Relaxed surfaces of Sr4Mn2HgO9 (P321)

Miller indices refer to the conventional cell with roughly a = 9.6 Å, c = 8.2 Å. A slab's termination, or an adsorbate's site, needn't be the most stable one. Unless it was free, the lattice is the bulk crystal's, which may come from another functional.

A (11-20) slab (9 Hg, 18 Mn, 81 O and 36 Sr atoms), relaxed in r2SCAN+U with the first 48 atoms held:
144
Lattice="8.1707 0 0 0 16.5557 0 0 0 28.3925" pbc="T T F"
Sr 0 5.309 12.479
Sr 0 11.247 12.479
Sr 4.085 0 12.559
O 4.395 2.644 12.644
O 7.959 2.608 12.615
Sr 4.085 5.555 12.621
Sr 4.085 11.001 12.621
O 0.211 13.948 12.615
O 3.775 13.912 12.644
Sr 0 0 12.843
O 4.085 8.278 12.751
O 2.087 3.972 13.326
O 1.789 6.933 13.331
O 6.382 9.623 13.331
O 6.084 12.584 13.326
O 6.382 6.858 13.46
O 1.789 9.698 13.46
O 2.087 1.402 13.577
O 6.084 15.154 13.577
Mn 0.822 2.759 14.193
Mn 3.382 2.759 14.193
Hg 6.177 2.759 14.193
Hg 0 8.278 14.193
Mn 2.82 8.278 14.193
Mn 5.351 8.278 14.193
Hg 1.994 13.796 14.193
Mn 4.789 13.796 14.193
Mn 7.349 13.796 14.193
O 4.395 4.159 14.868
O 7.959 4.202 14.851
O 4.085 7.029 14.915
O 4.085 9.527 14.915
O 0.211 12.354 14.851
O 3.775 12.396 14.868
O 4.395 1.475 15.069
O 7.959 1.468 15.114
O 0.211 15.088 15.114
O 3.775 15.081 15.069
Sr 2.101 5.509 15.55
Sr 6.069 11.047 15.55
O 2.087 2.904 15.678
O 6.084 13.652 15.678
O 1.789 8.203 15.79
O 6.382 8.353 15.79
Sr 2.101 0.21 15.896
Sr 6.069 5.718 15.913
Sr 2.101 10.837 15.913
Sr 6.069 16.346 15.896
O 3.926 5.693 7.757
O 4.245 10.861 7.757
O 4.085 -0.001 7.899
O 0.184 5.661 7.909
O 7.987 10.895 7.909
Sr 4.178 2.644 8.046
Sr 8.127 3.052 7.952
Sr 0.044 13.503 7.952
Sr 3.994 13.91 8.046
Sr 4.085 8.277 8.167
Sr 0.001 8.278 8.299
O 6.457 1.346 8.588
O 1.864 1.604 8.636
O 6.308 14.951 8.635
O 1.714 15.209 8.589
O 6.099 4.274 8.65
O 2.073 12.282 8.65
O 6.118 6.966 8.864
O 2.054 9.589 8.864
Hg 2.049 5.53 8.984
Hg 6.123 11.022 8.987
Hg 0.001 0.001 9.339
Mn 2.802 0.068 9.314
Mn 5.37 16.486 9.314
Mn 4.813 5.531 9.357
Mn 3.359 11.023 9.357
Mn 7.338 5.542 9.484
Mn 0.834 11.013 9.484
O 3.731 4.138 9.989
O 4.441 12.415 9.99
O 4.135 1.237 10.072
O 0.183 4.076 10.129
O 7.989 12.48 10.129
O 4.036 15.317 10.071
O 3.715 6.811 10.2
O 4.455 9.743 10.2
O 0.21 6.824 10.378
O 7.961 9.732 10.377
Sr 6.094 2.758 10.831
Sr 2.077 13.797 10.832
O 6.048 5.397 10.941
O 2.123 11.159 10.941
O 1.783 0.011 10.953
O 6.39 16.543 10.952
Sr 2.101 2.598 11.12
Sr 6.071 13.956 11.12
Sr 6.099 8.108 11.168
Sr 2.072 8.447 11.167
Sr 8.157 2.95 17.237
Sr 0.013 13.607 17.237
Sr 4.083 2.728 17.348
Sr 4.085 8.278 17.325
Sr 4.087 13.828 17.348
O 0.22 5.606 17.411
O 7.95 10.951 17.412
O 4.086 0 17.499
O 3.728 5.642 17.473
O 4.443 10.914 17.473
Sr 0 8.278 17.586
O 6.369 1.369 18.109
O 6.048 4.303 18.134
O 2.123 12.253 18.134
O 1.805 15.185 18.105
O 1.791 1.416 18.214
O 6.381 15.14 18.216
O 6.093 6.857 18.348
O 2.078 9.698 18.347
Mn 5.337 0.033 18.96
Mn 4.765 5.534 19.033
Mn 7.367 5.468 19.015
Mn 3.406 11.021 19.033
Mn 0.804 11.088 19.016
Mn 2.834 16.523 18.957
Hg 1.986 5.564 19.073
Hg 6.184 10.992 19.073
Hg 8.17 0 19.245
O 4.086 1.297 19.649
O 0.151 3.921 19.641
O 8.02 12.635 19.641
O 4.084 15.258 19.648
O 3.751 4.083 19.674
O 4.42 12.472 19.674
O 0.246 6.841 19.834
O 7.925 9.715 19.834
O 3.806 6.904 19.874
O 4.364 9.651 19.873
Sr 6.01 2.835 20.195
Sr 2.161 13.721 20.194
Sr 2.061 2.492 20.381
O 6.087 5.401 20.431
O 2.084 11.154 20.431
Sr 6.109 14.063 20.382
O 6.351 0.069 20.524
Sr 6.082 7.937 20.505
Sr 2.089 8.619 20.505
O 1.817 16.485 20.521

A (10-10) slab (6 Hg, 12 Mn, 54 O and 24 Sr atoms), relaxed in r2SCAN+U:
96
Lattice="8.1707 0 0 0 9.5585 0 0 0 32.0822" pbc="T T F"
O 4.009 8.619 7.798
O 0.122 8.866 7.787
Hg 2.082 8.954 7.841
O 6.12 0.865 8.116
Mn 4.824 0.012 9.191
Mn 7.386 0.105 9.219
Sr 8.118 6.78 9.152
O 6.141 8.118 9.226
O 3.836 1.559 9.295
Sr 2.067 3.002 9.305
O 0.124 1.732 9.439
Sr 6.042 2.861 9.414
Sr 4.194 6.605 9.384
O 1.853 5.542 10.241
O 6.453 5.484 10.433
O 4.136 4.113 10.501
O 3.808 8.72 10.516
O 6.086 0.681 10.631
O 0.247 8.68 10.559
O 1.855 3.146 11.748
Mn 2.832 4.777 11.733
O 4.071 6.238 11.834
Sr 6.099 7.954 11.778
Sr 0.013 1.318 11.928
Sr 4.073 1.508 11.905
Hg 0.003 4.75 11.885
Mn 5.361 4.802 11.86
O 6.407 3.234 11.995
Sr 2.102 7.961 12.047
O 4.054 4.075 13.036
O 1.722 5.537 13.105
O 6.312 5.686 13.226
O 2.083 0.629 13.357
O 4.399 8.701 13.452
O 7.937 8.667 13.46
Sr 2.12 3.069 14.414
O 4.38 1.582 14.563
O 7.965 1.607 14.554
Sr 6.061 3.447 14.64
Sr 4.09 6.379 14.569
Mn 0.817 0.025 14.718
Mn 3.375 0.027 14.716
Hg 6.171 0.058 14.741
Sr 8.161 6.531 14.845
O 2.085 8.088 14.858
O 2.088 0.908 15.914
O 0.214 4.17 15.904
O 3.777 4.175 15.94
O 4.394 8.955 16.141
O 6.083 5.687 16.167
O 7.958 8.949 16.177
Sr 0.011 1.752 17.236
O 6.086 3.309 17.223
Hg 2 4.837 17.34
Mn 4.796 4.806 17.365
Mn 7.355 4.805 17.363
Sr 2.11 8.226 17.442
Sr 4.081 1.599 17.512
O 0.206 6.386 17.527
O 3.791 6.361 17.518
Sr 6.051 7.848 17.667
O 0.234 3.888 18.621
O 3.773 3.921 18.629
O 6.088 5.408 18.725
O 1.859 0.906 18.855
O 6.449 0.758 18.976
O 4.117 8.854 19.045
Sr 6.069 3.181 20.034
O 1.764 8.013 20.086
Mn 2.81 0.022 20.222
O 4.1 1.458 20.247
Sr 8.158 6.097 20.153
Sr 4.099 6.287 20.176
Hg 8.168 9.529 20.196
Sr 2.072 3.174 20.303
O 6.317 7.925 20.333
Mn 5.339 9.556 20.348
O 2.085 5.46 21.45
O 7.924 3.9 21.522
O 1.718 0.705 21.648
O 4.363 3.94 21.565
O 4.035 8.892 21.58
O 6.318 0.763 21.841
O 8.047 6.511 22.642
Sr 3.977 1.825 22.698
Sr 2.13 7.64 22.667
O 4.335 6.339 22.787
Sr 6.105 7.781 22.776
Sr 0.054 2.001 22.929
O 2.031 3.338 22.856
Mn 3.347 4.791 22.89
Mn 0.785 4.884 22.863
O 2.052 5.644 23.965
Hg 6.09 4.175 24.24
O 4.162 3.839 24.283
O 8.049 4.086 24.295

A (10-11) slab (6 Hg, 12 Mn, 54 O and 24 Sr atoms), relaxed in r2SCAN+U with the first 35 atoms held:
96
Lattice="9.5585 0 0 4.7792 11.6312 0 0 0 27.0813" pbc="T T F"
O 11.155 10.17 11.465
Sr 7.986 6.672 11.691
O 0.921 1.042 11.804
O 3.229 6.946 11.856
Hg 9.558 3.213 12.166
Sr 6.136 3.295 12.236
O 8.696 9.266 12.357
O 10.233 5.461 12.45
Hg 9.558 11.48 12.685
Sr 12.987 11.48 12.685
O 5.454 5.867 12.92
O 3.916 2.062 13.014
Sr 10.915 8.033 13.135
Hg 4.779 8.115 13.204
O 8.009 4.382 13.515
O 5.7 10.286 13.566
Sr 3.207 4.656 13.68
O 6.375 1.158 13.906
Mn 9.558 5.177 14.155
O 8.691 6.949 14.225
Sr 1.703 1.175 14.328
O 10.434 3.55 14.336
O 12.759 9.475 14.367
Mn 4.779 1.829 14.692
O 5.5 3.607 14.716
Sr 7.844 9.367 14.771
O 4.046 0.095 14.956
O 11.043 6.189 14.975
O 8.942 0.317 15.155
Sr 6.499 5.934 15.207
Mn 4.779 10.093 15.209
O 5.437 8.341 15.487
O 3.337 2.718 15.593
Sr 7.924 2.718 15.593
O 10.216 8.728 15.699
O 12.712 10.392 7.855
O 11.036 7.041 8.212
O 5.707 9.58 8.173
Sr 7.887 10.626 8.175
Mn 4.632 11.039 8.424
O 8.673 1.225 8.492
O 3.275 3.681 8.695
Sr 6.325 7.26 8.727
Mn 9.611 7.645 8.934
O 10.198 9.553 8.872
O 8.641 6.109 9.001
Sr 7.945 3.613 9.088
O 1.479 0.43 9.169
Sr 6.557 0.259 9.431
O 4.182 6.165 9.368
Mn 4.675 4.244 9.499
Sr 12.558 8.545 9.51
O 5.555 2.653 9.563
O 8.041 8.712 9.708
Sr 11.32 5.289 9.929
O 10.177 3.022 9.973
Mn 9.591 1.25 10.134
O 13.764 10.964 10.216
O 6.297 5.157 10.355
O 8.824 11.275 10.393
Sr 3.01 1.944 10.494
O 10.192 7.718 10.648
Mn 9.531 9.536 10.642
O 7.969 1.817 11.017
O 5.655 7.803 11.005
O 3.953 4.347 11.179
Mn 4.781 6.166 11.199
Sr 6.465 10.203 11.177
Mn 9.521 7.064 15.987
Sr 11.304 11.06 15.964
O 8.952 5.16 16.061
O 4.023 5.267 16.194
O 6.281 10.851 16.198
O 5.482 1.772 16.472
Mn 4.813 3.62 16.492
Sr 3.139 7.601 16.465
O 0.898 1.836 16.71
Sr 11.172 4.165 16.84
O 7.937 7.64 16.82
O 13.513 10.072 16.936
Mn 9.559 0.275 17.015
Sr 3.145 0.774 17.329
O 6.424 4.178 17.274
O 8.027 1.054 17.583
O 10.379 7.018 17.727
Sr 6.005 9.051 17.949
Hg 10.009 9.028 18.223
O 4.018 3.319 18.262
Sr 8.17 5.567 18.336
O 9.82 11.039 18.299
O 0.894 0.06 18.709
Sr 6.196 1.771 18.699
O 4.793 7.226 18.717
Hg 4.397 5.299 18.779
O 9.611 3.94 19.138
Hg 10.004 2.008 19.245

A (11-21) slab (9 Hg, 18 Mn, 81 O and 36 Sr atoms), relaxed in r2SCAN+U with the first 60 atoms held:
144
Lattice="12.5748 0 0 1.6763 12.4626 0 0 0 28.4506" pbc="T T F"
Sr 1.605 5.082 11.936
O 7.685 4.934 11.984
O 9.829 2.876 12.13
O 5.815 6.972 12.096
O 12.427 7.009 12.053
Sr 4.975 0.95 12.249
Mn 9.476 0.956 12.24
Sr 10.56 8.956 12.234
O 11.426 0.857 12.347
O 7.605 1.236 12.287
O 3.491 3.152 12.3
O 4.642 11.544 12.394
Sr 1.459 1.276 12.477
Sr 10.354 5.437 12.531
O 2.513 7.612 12.5
Sr 6.769 9.537 12.531
O 10.981 11.553 12.513
O 8.512 7.444 12.643
O 12.463 3.414 12.707
O 13.189 9.583 12.727
Hg 2.972 9.93 12.832
Mn 7.141 6.245 13.249
Mn 11.139 2.41 13.533
Sr 7.982 3.301 14.057
O 5.914 5.072 14.106
O 6.758 11.63 14.148
O 9.638 1.29 14.16
Mn 4.788 11.518 14.243
O 8.899 9.568 14.303
O 4.795 9.664 14.314
O 3.294 1.019 14.365
Sr 4.336 7.192 14.371
O 10.669 7.444 14.415
Sr 13.015 11.66 14.356
O 2.239 5.422 14.481
O 8.512 5.784 14.51
Sr 13.224 7.62 14.471
O 6.867 7.665 14.51
Mn 8.786 7.683 14.527
O 2.951 11.618 14.487
Sr 9.315 12.091 14.471
O 10.62 3.816 14.627
O 5.947 1.736 14.695
O 12.311 1.729 14.8
Sr 4.006 3.503 14.785
Hg 12.955 3.998 14.944
Mn 4.775 0.51 15.536
Hg 10.618 9.286 15.951
O 12.994 9.577 16.109
Sr 6.914 9.725 16.061
O 11.125 11.614 16.221
O 5.161 11.652 16.178
O 2.563 7.518 16.255
Sr 1.618 1.137 16.359
Mn 2.21 5.599 16.366
Sr 10.284 5.593 16.374
O 12.914 5.879 16.412
O 8.8 7.795 16.425
O 8.275 3.725 16.519
O 4.16 5.5 16.472
Hg 12.093 0.345 7.767
O 2.34 0.237 8.046
O 0.338 2.229 8.072
O 6.075 10.56 8.15
O 12.994 10.989 8.079
O 11.649 6.739 8.188
Hg 9.912 5.56 8.3
O 7.725 8.64 8.332
Sr 1.567 8.932 8.291
O 3.964 8.857 8.295
Sr 4.75 0.53 8.405
O 3.265 2.903 8.425
Sr 5.472 4.614 8.383
Mn 5.763 8.691 8.384
Sr 1.252 4.644 8.549
O 8.73 11.238 8.47
O 5.675 6.869 8.621
Sr 10.156 9.119 8.619
O 8.137 4.678 8.695
Mn 1.823 1.539 9.108
Mn 7.48 10.244 9.375
O 1.38 6.95 9.939
Sr 4.232 11.062 9.889
O 3.639 4.955 10.133
Mn 11.968 6.82 10.095
O 0.68 0.502 10.169
O 5.459 2.862 10.152
O 11.983 4.995 10.197
Sr 7.697 6.993 10.242
O 12.224 8.83 10.174
O 5.976 9.079 10.158
O 3.262 1.201 10.341
Mn 3.514 3.067 10.307
O 9.564 0.902 10.368
Sr 11.673 2.543 10.392
O 1.61 3.111 10.358
O 10.197 7.031 10.409
Sr 3.965 7.397 10.405
Sr 7.941 2.977 10.47
O 6.994 11.685 10.478
Hg 9.414 11.987 10.474
O 2.267 9.545 10.569
O 8.766 9.632 10.643
Sr 12.952 11.366 10.646
Mn 13.68 8.316 11.401
Hg 5.267 4.627 11.9
Sr 10.363 1.76 16.61
O 2.055 3.709 16.629
Sr 6.786 5.931 16.642
Sr 3.086 10.039 16.708
O 7.813 12.202 16.669
O 5.159 8.101 16.759
O 13.783 12.124 16.773
O 4.245 1.689 16.938
Hg 6.581 2.16 16.991
Mn 12.449 10.853 17.448
Mn 3.865 7.173 17.671
O 10.456 3.813 18.163
O 11.12 9.724 18.208
O 2.365 5.877 18.278
Sr 13.374 7.927 18.299
Sr 9.742 11.89 18.258
O 8.464 1.828 18.442
Mn 8.362 3.769 18.421
Sr 5.771 12.035 18.439
O 3.396 12.135 18.44
O 6.543 3.879 18.501
Sr 4.23 4.211 18.497
Sr 12.979 4.249 18.527
O 8.705 5.677 18.464
Mn 14.18 12.323 18.52
O 12.516 1.69 18.557
O 3.303 8.52 18.636
O 13.843 10.419 18.568
O 12.213 12.305 18.729
Sr 9.391 8.032 18.761
O 7.268 9.965 18.796
O 5.132 6.522 18.911
O 11.273 6.45 18.936
Hg 6.086 8.321 19.116
Mn 10.29 4.998 19.553
Sr 10.483 2.027 20.048
O 8.944 3.87 20.206
O 11.554 4.22 20.507
